Relaxed structures from a DFT study of gaseous (SiF3)2O; name: hexafluorodisiloxane

They can include metastable forms and fragments. An ion may have rearranged or come apart. Learned potentials proposed many of the starting structures.

The neutral form of the molecule with SMILES F[Si](F)(F)O[Si](F)(F)F (6 F, 1 O and 2 Si atoms, singlet), relaxed in ωB97X-D3(BJ):
9
pbc="F F F"
F -2.058 1.565 -0.987
Si -1.335 0.771 0.158
F -1.137 1.722 1.392
F -2.239 -0.439 0.594
O 0.083 0.247 -0.378
Si 1.351 -0.724 -0.23
F 1.326 -1.816 -1.357
F 1.335 -1.439 1.17
F 2.673 0.112 -0.363

The cation of the molecule with SMILES F[Si](F)(F)O[Si](F)(F)F (6 F, 1 O and 2 Si atoms, charge +1, doublet), relaxed in ωB97X-D3(BJ):
9
pbc="F F F"
F -1.281 1.934 -0.545
Si -1.177 0.954 0.646
F -0.103 1.289 1.705
F -2.502 0.415 1.215
O -0.48 -0.423 -0.24
Si 1.161 -0.967 -0.655
F 0.982 -1.83 -1.916
F 1.461 -1.721 0.662
F 1.939 0.351 -0.872

The anion of the molecule with SMILES F[Si](F)(F)O[Si](F)(F)F (6 F, 1 O and 2 Si atoms, charge -1, doublet), relaxed in ωB97X-D3(BJ):
9
pbc="F F F"
F -1.091 1.993 0.852
Si -1.41 0.613 0.121
F -2.078 -0.306 1.241
F -2.623 0.97 -0.858
O -0.225 -0.036 -0.683
Si 1.349 -0.551 0.008
F 1.215 -2.071 -0.569
F 2.655 -0.866 1.009
F 2.207 0.256 -1.122

The neutral form of the molecule with SMILES F[Si](F)O[Si](F)(F)F (5 F, 1 O and 2 Si atoms, doublet), relaxed in ωB97X-D3(BJ):
8
pbc="F F F"
F 2.702 1.036 0.111
Si 1.698 0.004 -0.56
F 2.272 -1.456 -0.302
O 0.273 0.137 0.214
Si -1.328 0.082 0.15
F -1.919 1.529 -0.019
F -1.804 -0.793 -1.069
F -1.894 -0.541 1.475

The cation of the molecule with SMILES F[Si](F)O[Si](F)(F)F (5 F, 1 O and 2 Si atoms, charge +1, singlet), relaxed in ωB97X-D3(BJ):
8
pbc="F F F"
F 2.12 0.818 -0.866
Si 1.231 -0.205 -0.141
F 1.798 -1.629 -0.031
O 0.28 0.328 1.062
Si -1.177 0.269 0.347
F -1.833 1.597 -0.063
F -0.28 -0.324 -1.071
F -2.139 -0.854 0.763

The anion of the molecule with SMILES F[Si](F)O[Si](F)(F)F (5 F, 1 O and 2 Si atoms, charge -1, singlet), relaxed in ωB97X-D3(BJ):
8
pbc="F F F"
F 2.348 -0.853 0.795
Si 1.602 -1.028 -0.688
F 0.358 -2.034 -0.172
O 0.634 0.444 -0.587
Si -0.794 0.739 -0.003
F -1.114 2.306 -0.066
F -2.001 0.07 -0.802
F -1.033 0.355 1.523
